Relaxed crystal structures

Ba4Au2O7 (P21/c), relaxed in r2SCAN+U:
{"group": "P2_1/c", "cell": {"a": 7.149, "b": 5.947, "c": 11.788, "beta": 114.48}, "sites": [["Ba", "4e", 0.2875, 0.2214, 0.2072], ["Ba", "4e", 0.2879, 0.7323, 0.4378], ["Au", "4e", 0.0006, 0.2291, 0.393], ["O", "2a", 0, 0, 0], ["O", "4e", 0.0005, 0.5082, 0.7785], ["O", "4e", 0.313, 0.7267, 0.1875], ["O", "4e", 0.3138, 0.2364, 0.4683]]}
